Relaxed structures from a DFT study of Cl substituting for W at the (114)[1-10] symmetric tilt grain boundary in C11b WSi2

They can include metastable forms and reference structures, such as a clean host or a free molecule. Learned potentials proposed many of the starting structures, and made any amorphous part.

A periodic cell (ClSi96W47), relaxed in r2SCAN with the first 24 atoms held:
144
Lattice="6.8128 -5.9878 0 6.8128 5.9878 0 0 0 24.0096" pbc="T T T"
Si 7.663 -3.423 0.211
Si 5.392 2.565 0.211
Si 9.934 2.565 0.211
W 2.41 -1.005 0.593
W 6.952 -1.005 0.593
W 11.494 -1.005 0.593
Si 2.732 1.498 1.086
Si 7.274 1.498 1.086
Si 11.815 1.498 1.086
Si 4.811 -1.777 1.706
Si 9.353 -1.777 1.706
Si 7.082 4.211 1.706
Si 1.899 0.114 22.129
Si 6.441 0.114 22.129
Si 10.982 0.114 22.129
Si 6.487 -2.533 22.416
Si 4.215 3.455 22.416
Si 8.757 3.455 22.416
W 6.388 -5.093 22.952
W 4.117 0.895 22.952
W 8.659 0.895 22.952
Si 4.546 -1.522 23.356
Si 9.088 -1.522 23.356
Si 6.817 4.466 23.356
W 7.21 -5.249 2.107
W 4.939 0.738 2.107
W 9.48 0.737 2.107
Si 7.109 -2.695 2.588
Si 4.836 3.291 2.584
Si 9.379 3.292 2.583
Si 2.622 -0.112 3.064
Si 7.165 -0.119 3.066
Si 11.708 -0.116 3.06
W 4.878 -3.544 3.549
W 9.414 -3.541 3.558
W 7.147 2.439 3.557
Si 4.886 -0.96 4.085
Si 9.436 -0.962 4.089
Si 7.16 5.024 4.078
Si 4.879 1.587 4.532
Si 9.426 1.585 4.53
Si 7.153 -4.388 4.555
W 2.625 -1.84 5.034
W 4.889 4.144 5.04
W 7.162 -1.834 5.056
Si 2.607 0.729 5.546
Si 11.709 0.717 5.532
Si 7.165 0.715 5.555
Si 4.889 -2.702 6.006
Si 9.429 -2.695 6.032
Si 7.164 3.291 6.008
W 0.354 -0.147 6.483
W 4.882 -0.118 6.511
W 9.444 -0.122 6.515
Si 4.892 2.444 7.035
Si 9.435 2.448 7.016
Si 7.15 -3.516 7.137
Si 2.635 -0.968 7.513
Si 7.162 -0.979 7.53
Si 11.689 -0.996 7.507
W 11.714 1.547 7.986
W 2.607 1.589 8.04
W 7.178 1.561 8.006
Si 4.884 -1.847 8.448
Si 7.143 4.143 8.448
Si 9.352 -1.841 8.535
Si 7.21 -5.334 8.878
Si 9.454 0.707 8.946
Si 4.939 0.7 8.953
W 9.396 3.276 9.436
W 4.877 3.273 9.453
Si 11.8 -0.244 10.015
Si 2.716 -0.162 10.117
Si 7.291 -0.085 10.168
Si 4.562 -3.777 10.419
Si 9.441 -3.455 10.421
Si 7.117 2.471 10.377
Cl 6.632 -2.866 10.471
W 5.067 -1.019 10.863
W 9.592 -0.917 10.945
W 7.334 4.975 10.865
Si 4.484 1.372 11.328
Si 9.007 1.471 11.367
Si 6.458 -5.057 11.775
Si 5.938 3.437 12.162
Si 3.708 -2.513 12.261
Si 8.365 -2.506 12.349
W 1.995 1.061 12.653
W 6.547 1.057 12.666
W 11.043 1.06 12.722
Si 1.837 -1.473 13.113
Si 10.908 -1.472 13.132
Si 6.424 -1.457 13.171
Si 4.216 1.83 13.69
Si 8.723 1.838 13.727
Si 6.509 -4.025 13.768
W 4.169 -0.694 14.122
W 6.426 5.316 14.056
W 8.72 -0.685 14.17
Si 6.475 2.747 14.614
Si 4.198 -3.253 14.663
Si 8.778 -3.263 14.668
Si 1.925 0.147 15.097
Si 11.008 0.144 15.137
Si 6.47 0.154 15.119
W 6.468 -2.408 15.639
W 4.206 3.569 15.591
W 8.726 3.58 15.592
Si 6.462 -5 16.118
Si 4.195 0.988 16.115
Si 8.734 0.992 16.132
Si 4.19 -1.562 16.57
Si 8.744 -1.568 16.589
Si 6.468 4.416 16.566
W 8.733 -4.148 17.091
W 6.459 1.848 17.087
W 11.004 1.845 17.096
Si 1.921 -0.723 17.584
Si 6.463 -0.717 17.599
Si 11.008 -0.725 17.593
Si 6.465 -3.3 18.076
Si 4.194 2.684 18.067
Si 8.734 2.688 18.067
W 4.19 0.112 18.548
W 13.277 0.111 18.543
W 8.737 0.111 18.554
Si 4.192 -2.463 19.082
Si 8.736 -2.466 19.084
Si 6.464 3.524 19.077
Si 1.926 0.942 19.562
Si 6.468 0.947 19.56
Si 11.011 0.943 19.565
W 1.92 -1.609 20.043
W 6.463 -1.61 20.048
W 11.005 -1.611 20.044
Si 6.479 -4.21 20.532
Si 4.208 1.779 20.531
Si 8.75 1.779 20.532
Si 4.177 -0.754 20.99
Si 8.719 -0.754 20.992
Si 6.449 5.233 20.989
W 4.231 -3.338 21.509
W 8.773 -3.338 21.51
W 6.501 2.651 21.508

A periodic cell (ClSi96W47), relaxed in r2SCAN with the first 24 atoms held:
144
Lattice="6.8128 -5.9878 0 6.8128 5.9878 0 0 0 24.0096" pbc="T T T"
Si 7.663 -3.423 0.211
Si 5.392 2.565 0.211
Si 9.934 2.565 0.211
W 2.41 -1.005 0.593
W 6.952 -1.005 0.593
W 11.494 -1.005 0.593
Si 2.732 1.498 1.086
Si 7.274 1.498 1.086
Si 11.815 1.498 1.086
Si 4.811 -1.777 1.706
Si 9.353 -1.777 1.706
Si 7.082 4.211 1.706
Si 1.899 0.114 22.129
Si 6.441 0.114 22.129
Si 10.982 0.114 22.129
Si 6.487 -2.533 22.416
Si 4.215 3.455 22.416
Si 8.757 3.455 22.416
W 6.388 -5.093 22.952
W 4.117 0.895 22.952
W 8.659 0.895 22.952
Si 4.546 -1.522 23.356
Si 9.088 -1.522 23.356
Si 6.817 4.466 23.356
W 7.218 -5.236 2.115
W 4.949 0.751 2.112
W 9.49 0.751 2.116
Si 7.116 -2.68 2.592
Si 4.847 3.308 2.59
Si 9.388 3.306 2.59
Si 2.636 -0.098 3.068
Si 7.179 -0.098 3.07
Si 11.72 -0.096 3.072
W 4.889 -3.521 3.568
W 9.432 -3.522 3.563
W 7.162 2.466 3.567
Si 4.909 -0.936 4.095
Si 9.45 -0.937 4.096
Si 7.18 5.055 4.097
Si 7.17 -4.37 4.545
Si 4.901 1.616 4.54
Si 9.441 1.615 4.546
W 2.644 -1.805 5.054
W 7.184 -1.805 5.059
W 4.916 4.186 5.059
Si 2.642 0.762 5.546
Si 7.184 0.755 5.553
Si 11.723 0.762 5.563
Si 4.917 -2.657 6.038
Si 9.456 -2.653 6.03
Si 7.188 3.336 6.032
W 0.378 -0.077 6.53
W 4.923 -0.082 6.52
W 9.459 -0.085 6.529
Si 4.932 2.486 7.032
Si 7.189 -3.496 7.057
Si 9.468 2.489 7.054
Si 2.657 -0.928 7.505
Si 7.191 -0.926 7.539
Si 11.733 -0.913 7.531
W 2.671 1.631 8
W 7.202 1.629 8.021
W 11.733 1.628 8.037
Si 4.925 -1.78 8.512
Si 9.447 -1.777 8.514
Si 7.194 4.236 8.506
Si 7.227 -5.191 8.992
Si 9.483 0.748 8.968
Si 4.983 0.777 8.955
W 7.163 -2.648 9.498
W 4.922 3.37 9.49
W 9.43 3.351 9.479
Si 2.733 -0.133 9.937
Si 7.234 -0.121 10.136
Si 11.763 -0.096 10.133
Si 9.498 -3.459 10.389
Si 7.193 2.519 10.392
Si 4.885 -3.451 10.461
W 5.016 -0.92 10.947
W 9.542 -0.949 10.935
W 7.297 5.109 10.942
Si 4.578 1.495 11.327
Si 9.121 1.469 11.333
Si 6.796 -4.463 11.428
Si 5.756 3.472 12.037
Si 8.217 -2.661 12.201
Si 3.59 -2.533 12.253
Cl 2.236 0.086 12.495
W 11.183 1.019 12.63
W 6.729 1.107 12.612
Si 8.009 3.612 12.967
Si 10.828 -1.492 13.133
Si 6.378 -1.425 13.069
Si 4.213 1.842 13.647
Si 6.495 -4.246 13.766
Si 8.937 1.607 13.782
W 8.635 -0.806 14.145
W 4.134 -0.697 14.076
W 6.333 5.181 14.134
Si 8.732 -3.361 14.604
Si 4.235 -3.272 14.584
Si 6.392 2.64 14.654
Si 1.843 0.076 15.098
Si 6.411 0.104 15.08
Si 10.974 0.099 15.111
W 6.44 -2.462 15.575
W 4.165 3.528 15.594
W 8.729 3.507 15.578
Si 6.419 -5.06 16.138
Si 8.695 0.92 16.14
Si 4.146 0.956 16.093
Si 4.157 -1.605 16.538
Si 8.713 -1.633 16.563
Si 6.448 4.363 16.573
W 8.7 -4.193 17.08
W 6.436 1.798 17.076
W 10.977 1.804 17.076
Si 1.9 -0.758 17.565
Si 6.439 -0.761 17.576
Si 10.982 -0.764 17.586
Si 8.715 2.66 18.04
Si 6.436 -3.335 18.057
Si 4.173 2.649 18.061
W 4.174 0.081 18.535
W 8.713 0.074 18.545
W 13.255 0.076 18.552
Si 4.175 -2.49 19.067
Si 8.716 -2.497 19.076
Si 6.448 3.492 19.075
Si 1.909 0.917 19.555
Si 6.451 0.916 19.557
Si 10.994 0.921 19.554
W 1.908 -1.632 20.034
W 6.45 -1.632 20.035
W 10.992 -1.632 20.037
Si 6.469 -4.225 20.528
Si 4.197 1.762 20.527
Si 8.74 1.763 20.524
Si 4.167 -0.768 20.984
Si 8.71 -0.771 20.99
Si 6.439 5.218 20.99
W 4.224 -3.347 21.504
W 8.767 -3.35 21.51
W 6.495 2.638 21.507

A periodic cell (ClSi96W47), relaxed in r2SCAN with the first 24 atoms held:
144
Lattice="6.8128 -5.9878 0 6.8128 5.9878 0 0 0 24.0096" pbc="T T T"
Si 7.663 -3.423 0.211
Si 5.392 2.565 0.211
Si 9.934 2.565 0.211
W 2.41 -1.005 0.593
W 6.952 -1.005 0.593
W 11.494 -1.005 0.593
Si 2.732 1.498 1.086
Si 7.274 1.498 1.086
Si 11.815 1.498 1.086
Si 4.811 -1.777 1.706
Si 9.353 -1.777 1.706
Si 7.082 4.211 1.706
Si 1.899 0.114 22.129
Si 6.441 0.114 22.129
Si 10.982 0.114 22.129
Si 6.487 -2.533 22.416
Si 4.215 3.455 22.416
Si 8.757 3.455 22.416
W 6.388 -5.093 22.952
W 4.117 0.895 22.952
W 8.659 0.895 22.952
Si 4.546 -1.522 23.356
Si 9.088 -1.522 23.356
Si 6.817 4.466 23.356
W 7.208 -5.244 2.111
W 4.938 0.744 2.111
W 9.48 0.744 2.111
Si 7.108 -2.689 2.587
Si 4.838 3.299 2.588
Si 9.379 3.3 2.587
Si 2.624 -0.107 3.066
Si 7.165 -0.107 3.067
Si 11.707 -0.107 3.067
W 4.875 -3.533 3.562
W 9.418 -3.533 3.562
W 7.147 2.455 3.562
Si 4.891 -0.948 4.092
Si 9.433 -0.95 4.09
Si 7.161 5.039 4.092
Si 7.152 -4.388 4.536
Si 4.882 1.602 4.538
Si 9.424 1.601 4.537
W 2.623 -1.822 5.052
W 7.165 -1.822 5.051
W 4.893 4.167 5.054
Si 2.619 0.737 5.547
Si 7.16 0.741 5.549
Si 11.701 0.74 5.55
Si 4.89 -2.674 6.026
Si 9.434 -2.678 6.024
Si 7.163 3.311 6.026
W 0.351 -0.106 6.518
W 4.894 -0.101 6.516
W 9.432 -0.108 6.519
Si 7.161 -3.537 7.03
Si 4.895 2.468 7.046
Si 9.436 2.465 7.038
Si 2.623 -0.942 7.524
Si 7.158 -0.949 7.519
Si 11.709 -0.949 7.524
W 2.625 1.601 8.013
W 7.169 1.601 8.015
W 11.712 1.598 8.009
Si 4.876 -1.789 8.493
Si 9.414 -1.806 8.484
Si 7.149 4.187 8.494
Si 9.466 0.726 8.942
Si 7.192 -5.253 8.964
Si 4.913 0.747 8.961
W 7.119 -2.686 9.473
W 4.86 3.311 9.49
W 9.402 3.312 9.462
Si 11.73 -0.159 10.097
Si 2.668 -0.137 10.14
Si 7.188 -0.121 10.07
Si 4.847 -3.476 10.394
Si 9.455 -3.509 10.369
Si 7.165 2.482 10.41
W 9.511 -0.957 10.917
W 4.982 -0.919 10.91
W 7.279 5.017 10.912
Si 9.187 1.515 11.269
Si 6.667 -4.677 11.361
Si 4.524 1.483 11.384
Si 7.913 -2.77 11.893
Si 3.703 -2.531 12.228
Si 5.987 3.401 12.231
W 2.042 1.037 12.644
W 11.211 1.077 12.639
W 6.57 0.976 12.713
Cl 8.345 -0.69 13.036
Si 6.117 -1.72 13.08
Si 1.818 -1.498 13.112
Si 10.955 -1.462 13.128
Si 6.558 -4.19 13.737
Si 4.228 1.792 13.729
Si 8.813 1.909 13.668
W 4.134 -0.722 14.139
W 6.457 5.256 14.113
Si 4.233 -3.292 14.634
Si 6.496 2.693 14.637
Si 8.764 -3.309 14.68
Si 1.913 0.122 15.102
Si 6.467 0.101 15.149
Si 10.961 0.108 15.057
W 6.473 -2.451 15.618
W 8.746 3.543 15.6
W 4.177 3.559 15.574
Si 6.448 -5.045 16.114
Si 4.195 0.961 16.128
Si 8.743 0.978 16.078
Si 8.728 -1.577 16.497
Si 4.2 -1.583 16.575
Si 6.466 4.403 16.558
W 8.736 -4.184 17.097
W 6.452 1.825 17.083
W 11.013 1.828 17.076
Si 1.923 -0.739 17.585
Si 6.463 -0.748 17.596
Si 11.006 -0.738 17.571
Si 8.74 2.666 18.048
Si 6.473 -3.319 18.066
Si 4.181 2.675 18.065
W 8.735 0.1 18.526
W 13.273 0.092 18.547
W 4.195 0.094 18.555
Si 4.196 -2.477 19.076
Si 8.736 -2.467 19.056
Si 6.463 3.513 19.074
Si 1.926 0.93 19.563
Si 6.465 0.932 19.561
Si 11.012 0.933 19.555
W 1.922 -1.625 20.038
W 6.467 -1.62 20.048
W 11.002 -1.618 20.042
Si 6.481 -4.217 20.53
Si 4.208 1.773 20.53
Si 8.751 1.77 20.523
Si 4.178 -0.762 20.99
Si 8.72 -0.76 20.983
Si 6.448 5.226 20.988
W 4.231 -3.344 21.506
W 8.773 -3.342 21.506
W 6.503 2.644 21.506

A periodic cell (ClSi96W47), relaxed in r2SCAN with the first 24 atoms held:
144
Lattice="6.8128 -5.9878 0 6.8128 5.9878 0 0 0 24.0096" pbc="T T T"
Si 7.663 -3.423 0.211
Si 5.392 2.565 0.211
Si 9.934 2.565 0.211
W 2.41 -1.005 0.593
W 6.952 -1.005 0.593
W 11.494 -1.005 0.593
Si 2.732 1.498 1.086
Si 7.274 1.498 1.086
Si 11.815 1.498 1.086
Si 4.811 -1.777 1.706
Si 9.353 -1.777 1.706
Si 7.082 4.211 1.706
Si 1.899 0.114 22.129
Si 6.441 0.114 22.129
Si 10.982 0.114 22.129
Si 6.487 -2.533 22.416
Si 4.215 3.455 22.416
Si 8.757 3.455 22.416
W 6.388 -5.093 22.952
W 4.117 0.895 22.952
W 8.659 0.895 22.952
Si 4.546 -1.522 23.356
Si 9.088 -1.522 23.356
Si 6.817 4.466 23.356
W 7.201 -5.23 2.106
W 4.93 0.757 2.107
W 9.473 0.758 2.107
Si 7.101 -2.671 2.589
Si 4.83 3.317 2.591
Si 9.373 3.317 2.59
Si 2.612 -0.084 3.07
Si 7.155 -0.085 3.068
Si 11.696 -0.085 3.07
W 4.863 -3.506 3.565
W 9.404 -3.506 3.565
W 7.134 2.481 3.564
Si 4.873 -0.917 4.092
Si 9.417 -0.916 4.094
Si 7.146 5.07 4.091
Si 7.135 -4.353 4.537
Si 4.864 1.637 4.54
Si 9.407 1.636 4.541
W 2.602 -1.78 5.048
W 7.144 -1.782 5.045
W 4.874 4.209 5.049
Si 7.137 0.787 5.548
Si 2.595 0.789 5.552
Si 11.678 0.786 5.554
Si 4.866 -2.624 6.028
Si 9.41 -2.621 6.031
Si 7.138 3.365 6.03
W 0.325 -0.049 6.516
W 4.865 -0.049 6.515
W 9.41 -0.046 6.523
Si 7.134 -3.457 7.035
Si 4.865 2.535 7.048
Si 9.406 2.531 7.047
Si 2.59 -0.883 7.516
Si 7.133 -0.877 7.509
Si 11.672 -0.882 7.528
W 2.591 1.673 8.01
W 7.134 1.669 8.003
W 11.674 1.666 8.02
Si 4.846 -1.721 8.496
Si 9.4 -1.722 8.512
Si 7.125 4.267 8.518
Si 7.142 -5.192 8.924
Si 4.865 0.827 8.953
Si 9.406 0.819 8.97
W 7.106 -2.59 9.439
W 4.846 3.405 9.471
W 9.381 3.396 9.463
Si 7.131 -0.072 10.045
Si 2.595 -0.071 10.065
Si 11.665 -0.077 10.104
Si 4.847 -3.4 10.404
Si 9.411 -3.383 10.417
Si 7.142 2.583 10.383
W 4.883 -0.82 10.912
W 9.417 -0.82 10.973
W 7.18 5.172 10.99
Si 6.962 -4.317 11.189
Si 4.635 1.627 11.334
Si 9.158 1.657 11.348
Si 3.85 -2.563 12.338
Si 8.279 -2.533 12.339
Si 6.049 3.409 12.29
W 2.359 1.019 12.489
W 6.89 1.037 12.455
W 11.268 0.957 12.584
Si 6.329 -1.344 12.929
Si 1.828 -1.491 13.055
Si 10.925 -1.543 13.064
Si 6.804 -4.745 13.378
Si 4.398 1.749 13.727
Si 8.874 1.794 13.723
W 4.107 -0.77 14.121
W 8.812 -0.713 14.11
W 6.37 5.091 14.223
Si 9.017 -3.323 14.589
Si 6.582 2.573 14.613
Si 4.197 -3.311 14.681
Cl 6.536 -3.155 14.791
Si 6.488 -0.021 15.047
Si 1.883 0.09 15.083
Si 11.042 0.098 15.119
W 4.288 3.475 15.609
W 8.745 3.514 15.586
Si 4.216 0.894 16.11
Si 8.76 0.914 16.112
Si 6.462 -5.176 16.231
Si 8.723 -1.679 16.514
Si 4.275 -1.677 16.551
Si 6.505 4.306 16.634
W 8.77 -4.222 17.086
W 6.492 1.747 17.071
W 11 1.765 17.114
Si 6.49 -0.814 17.546
Si 1.96 -0.792 17.58
Si 11.001 -0.801 17.585
Si 6.486 -3.349 17.988
Si 4.22 2.627 18.06
Si 8.744 2.634 18.062
W 4.209 0.052 18.539
W 8.751 0.05 18.537
W 13.293 0.027 18.599
Si 4.201 -2.521 19.08
Si 8.754 -2.52 19.07
Si 6.477 3.462 19.087
Si 6.48 0.887 19.539
Si 1.933 0.9 19.562
Si 11.026 0.897 19.572
W 1.935 -1.651 20.048
W 6.474 -1.652 20.026
W 11.015 -1.655 20.049
Si 6.487 -4.226 20.515
Si 4.215 1.747 20.527
Si 8.758 1.747 20.526
Si 4.183 -0.781 20.988
Si 8.727 -0.782 20.986
Si 6.453 5.202 21.005
W 4.238 -3.358 21.52
W 8.779 -3.357 21.514
W 6.509 2.624 21.509

A periodic cell (ClSi96W47), relaxed in r2SCAN with the first 24 atoms held:
144
Lattice="6.8128 -5.9878 0 6.8128 5.9878 0 0 0 24.0096" pbc="T T T"
Si 7.663 -3.423 0.211
Si 5.392 2.565 0.211
Si 9.934 2.565 0.211
W 2.41 -1.005 0.593
W 6.952 -1.005 0.593
W 11.494 -1.005 0.593
Si 2.732 1.498 1.086
Si 7.274 1.498 1.086
Si 11.815 1.498 1.086
Si 4.811 -1.777 1.706
Si 9.353 -1.777 1.706
Si 7.082 4.211 1.706
Si 1.899 0.114 22.129
Si 6.441 0.114 22.129
Si 10.982 0.114 22.129
Si 6.487 -2.533 22.416
Si 4.215 3.455 22.416
Si 8.757 3.455 22.416
W 6.388 -5.093 22.952
W 4.117 0.895 22.952
W 8.659 0.895 22.952
Si 4.546 -1.522 23.356
Si 9.088 -1.522 23.356
Si 6.817 4.466 23.356
W 7.19 -5.243 2.113
W 4.918 0.746 2.114
W 9.46 0.745 2.112
Si 7.092 -2.684 2.587
Si 4.821 3.301 2.587
Si 9.361 3.303 2.587
Si 2.6 -0.101 3.067
Si 7.141 -0.101 3.066
Si 11.683 -0.104 3.064
W 4.848 -3.527 3.563
W 9.39 -3.527 3.57
W 7.118 2.462 3.57
Si 4.854 -0.94 4.09
Si 9.397 -0.942 4.092
Si 7.127 5.047 4.092
Si 7.117 -4.377 4.536
Si 4.845 1.609 4.541
Si 9.387 1.61 4.535
W 7.118 -1.807 5.049
W 2.584 -1.807 5.05
W 4.851 4.171 5.055
Si 11.655 0.737 5.535
Si 2.563 0.758 5.555
Si 7.116 0.755 5.551
Si 4.841 -2.662 6.014
Si 9.383 -2.658 6.029
Si 7.113 3.334 6.028
W 0.298 -0.091 6.521
W 4.832 -0.083 6.545
W 9.381 -0.092 6.521
Si 7.092 -3.507 7.03
Si 9.381 2.482 7.027
Si 4.835 2.489 7.057
Si 2.541 -0.924 7.523
Si 7.092 -0.919 7.517
Si 11.642 -0.946 7.52
W 2.54 1.63 8.033
W 7.119 1.637 8.026
W 11.646 1.596 7.976
Si 4.776 -1.825 8.432
Si 9.346 -1.785 8.511
Si 7.092 4.23 8.523
Si 7.124 -5.237 8.969
Si 4.82 0.777 8.965
Si 9.395 0.752 8.953
W 7.038 -2.622 9.469
W 4.8 3.325 9.471
W 9.363 3.329 9.499
Si 7.211 -0.01 10.028
Si 11.665 -0.211 10.102
Si 2.606 -0.15 10.116
Si 4.691 -3.732 10.323
Si 7.095 2.558 10.421
Si 9.397 -3.451 10.458
W 9.397 -0.912 10.943
W 7.152 5.107 10.952
Cl 5.588 -1.624 11.114
Si 6.876 -4.435 11.346
Si 4.556 1.296 11.295
Si 9.043 1.496 11.381
Si 3.601 -2.59 12.123
Si 5.91 3.382 12.238
Si 8.333 -2.587 12.371
W 11.317 1.002 12.524
W 2.183 0.991 12.599
W 6.72 0.996 12.594
Si 1.851 -1.474 13.102
Si 10.91 -1.482 13.087
Si 6.476 -1.497 13.286
Si 6.593 -4.185 13.719
Si 4.331 1.749 13.692
Si 8.834 1.825 13.708
W 6.475 5.249 14.119
W 4.24 -0.763 14.18
W 8.761 -0.714 14.176
Si 4.308 -3.299 14.59
Si 6.56 2.693 14.606
Si 8.863 -3.322 14.654
Si 1.975 0.1 15.092
Si 6.509 0.135 15.129
Si 11.063 0.102 15.091
W 6.542 -2.477 15.628
W 4.259 3.529 15.59
W 8.802 3.529 15.575
Si 6.516 -5.046 16.114
Si 4.247 0.945 16.118
Si 8.793 0.954 16.126
Si 4.252 -1.605 16.568
Si 8.8 -1.608 16.589
Si 6.524 4.375 16.563
W 8.784 -4.184 17.085
W 6.511 1.816 17.084
W 11.054 1.813 17.069
Si 1.966 -0.755 17.579
Si 6.509 -0.754 17.593
Si 11.052 -0.754 17.578
Si 6.509 -3.334 18.074
Si 4.234 2.659 18.059
Si 8.78 2.663 18.055
W 4.228 0.083 18.548
W 13.313 0.084 18.541
W 8.773 0.088 18.551
Si 4.225 -2.488 19.075
Si 8.768 -2.489 19.079
Si 6.495 3.5 19.076
Si 1.956 0.922 19.558
Si 6.496 0.927 19.556
Si 11.039 0.925 19.553
W 1.945 -1.627 20.038
W 6.488 -1.628 20.044
W 11.029 -1.626 20.04
Si 6.498 -4.224 20.531
Si 4.228 1.766 20.529
Si 8.77 1.766 20.529
Si 4.194 -0.765 20.988
Si 8.736 -0.764 20.989
Si 6.465 5.222 20.987
W 4.244 -3.346 21.505
W 8.786 -3.347 21.507
W 6.515 2.642 21.506

A periodic cell (ClSi96W47), relaxed in r2SCAN with the first 24 atoms held:
144
Lattice="6.8128 -5.9878 0 6.8128 5.9878 0 0 0 24.0096" pbc="T T T"
Si 7.663 -3.423 0.211
Si 5.392 2.565 0.211
Si 9.934 2.565 0.211
W 2.41 -1.005 0.593
W 6.952 -1.005 0.593
W 11.494 -1.005 0.593
Si 2.732 1.498 1.086
Si 7.274 1.498 1.086
Si 11.815 1.498 1.086
Si 4.811 -1.777 1.706
Si 9.353 -1.777 1.706
Si 7.082 4.211 1.706
Si 1.899 0.114 22.129
Si 6.441 0.114 22.129
Si 10.982 0.114 22.129
Si 6.487 -2.533 22.416
Si 4.215 3.455 22.416
Si 8.757 3.455 22.416
W 6.388 -5.093 22.952
W 4.117 0.895 22.952
W 8.659 0.895 22.952
Si 4.546 -1.522 23.356
Si 9.088 -1.522 23.356
Si 6.817 4.466 23.356
W 7.198 -5.251 2.106
W 4.926 0.738 2.11
W 9.467 0.736 2.105
Si 7.098 -2.696 2.586
Si 4.829 3.29 2.585
Si 9.368 3.29 2.582
Si 2.61 -0.117 3.062
Si 7.149 -0.116 3.066
Si 11.693 -0.117 3.061
W 4.86 -3.544 3.556
W 9.404 -3.544 3.56
W 7.129 2.443 3.563
Si 4.869 -0.963 4.094
Si 9.412 -0.961 4.09
Si 7.141 5.026 4.087
Si 7.132 -4.398 4.53
Si 4.862 1.583 4.539
Si 9.402 1.582 4.527
W 2.601 -1.839 5.036
W 7.135 -1.833 5.045
W 4.87 4.145 5.049
Si 2.587 0.723 5.538
Si 11.677 0.715 5.531
Si 7.134 0.72 5.554
Si 4.861 -2.688 6.037
Si 9.405 -2.691 6.016
Si 7.136 3.294 6.024
W 0.324 -0.124 6.499
W 4.856 -0.126 6.544
W 9.403 -0.129 6.509
Si 7.12 -3.542 7.028
Si 4.869 2.444 7.039
Si 9.404 2.41 6.996
Si 2.574 -0.981 7.491
Si 7.135 -0.971 7.531
Si 11.672 -0.968 7.521
W 2.58 1.588 7.998
W 7.129 1.561 8.032
W 11.673 1.551 7.976
Si 4.841 -1.844 8.543
Si 9.389 -1.823 8.481
Si 7.104 4.184 8.488
Si 7.159 -5.276 8.952
Si 4.85 0.738 8.957
Si 9.412 0.69 8.988
W 9.347 3.257 9.396
W 7.078 -2.702 9.457
W 4.844 3.278 9.451
Si 2.649 -0.154 10.01
Si 11.765 -0.18 10.142
Si 7.035 -0.241 10.183
Si 4.797 -3.614 10.302
Si 9.405 -3.527 10.396
Si 7.115 2.482 10.411
W 9.585 -1.047 10.91
W 7.291 5.042 10.907
Si 6.759 -4.525 11.331
Si 4.546 1.366 11.273
Si 8.766 1.07 11.498
Si 9.916 3.118 11.782
Cl 4.702 -1.422 11.93
Si 8.121 -2.589 12.114
Si 5.949 3.441 12.194
W 2.098 1.01 12.604
W 11.107 1.046 12.622
W 6.561 1.048 12.708
Si 10.941 -1.463 13.113
Si 1.899 -1.445 13.193
Si 6.554 -1.432 13.305
Si 6.486 -4.144 13.685
Si 4.244 1.828 13.669
Si 8.784 1.852 13.756
W 8.788 -0.662 14.126
W 6.464 5.278 14.093
W 4.223 -0.663 14.22
Si 4.228 -3.251 14.608
Si 8.793 -3.259 14.595
Si 6.508 2.737 14.636
Si 1.964 0.168 15.114
Si 11.056 0.153 15.095
Si 6.508 0.179 15.166
W 6.514 -2.427 15.609
W 4.222 3.568 15.583
W 8.758 3.569 15.603
Si 6.492 -5.007 16.103
Si 4.224 1.007 16.129
Si 8.775 0.986 16.134
Si 4.226 -1.573 16.586
Si 8.772 -1.573 16.572
Si 6.49 4.417 16.56
W 8.75 -4.14 17.077
W 6.493 1.848 17.105
W 11.034 1.846 17.077
Si 1.946 -0.721 17.587
Si 6.489 -0.725 17.599
Si 11.031 -0.725 17.579
Si 6.487 -3.307 18.072
Si 4.213 2.689 18.064
Si 8.761 2.688 18.07
W 8.758 0.11 18.55
W 13.294 0.111 18.539
W 4.212 0.111 18.558
Si 4.211 -2.465 19.08
Si 8.753 -2.464 19.078
Si 6.481 3.526 19.081
Si 1.94 0.945 19.555
Si 6.485 0.946 19.564
Si 11.027 0.944 19.556
W 1.934 -1.609 20.044
W 6.477 -1.612 20.046
W 11.018 -1.608 20.042
Si 6.49 -4.211 20.53
Si 4.218 1.779 20.531
Si 8.762 1.779 20.532
Si 4.185 -0.753 20.991
Si 8.729 -0.754 20.991
Si 6.457 5.234 20.988
W 4.239 -3.338 21.507
W 8.779 -3.337 21.506
W 6.509 2.651 21.51
